Crystal record: Hf2ZnN (Cmcm)

This crystal was built from Zr2ZnN (Cmcm; itself a constructed crystal) by replacing Zr by Hf.

Method
Structure relaxed by r2SCAN in our DFT code. Also run on that structure: the hybrid HSE06 (our DFT code). Relaxed separately: PBEsol (our DFT code) and the machine-learned potential PET-OMat-S.

Computing times, on virtual CPUs of a shared Intel Xeon server
Method | k-points | One run
r2SCAN (our DFT code) | 11×8×11 | 1.9 min on 2 CPUs
r2SCAN (VASP) | 11×8×11 | not given
PBEsol (our DFT code) | 11×8×11 | 2.6 min on 1 CPU
r2SCAN+SOC (our DFT code) | 11×8×11 | 5 min on 4 CPUs
HSE06 (our DFT code) | 10×8×10 | 2 min on 16 CPUs
PET-OMat-S | n/a | under 1 s on 1 CPU
One run is the wall time to compute the 8-atom cell from scratch, at fixed geometry with those k-points, plus any analysis of its bands, orbitals and charges, which differs between methods.

HSE06 tends to make a metal's bands too wide and its moments too large, so a GGA is often nearer to measurement. The density of states is a broadened average over interpolated bands, and can be 20% or more from the value at the Fermi level itself.

Structure
Orthorhombic, Cmcm (No. 63), with a = 3.225 Å, b = 16.961 Å, c = 4.375 Å
N 4c (0, 0.3017, 1/4)
Zn 4c (0, 0.5388, 1/4)
Hf 4c (0, 0.1067, 3/4), 4c (0, 0.7084, 1/4)

Properties
Property | Method and value
Formation energy (eV/atom) | r2SCAN gives −1.092, PBEsol gives −1.087, PET-OMat-S gives −1.059
Volume per atom (Å³) | r2SCAN gives 14.96, PBEsol gives 14.68, PET-OMat-S gives 15.15
Bulk modulus (GPa) | PET-OMat-S gives 151
Density of states within 0.4 eV of E_F (states/eV per atom) | r2SCAN gives 0.36, HSE06 gives 0.30, PBEsol gives 0.40

It has no band gap in r2SCAN, and the states at the Fermi level are mainly Hf d. It has none in HSE06 either.

Stability
At 0 K, PET-OMat-S finds no imaginary vibration in a supercell of 64 atoms.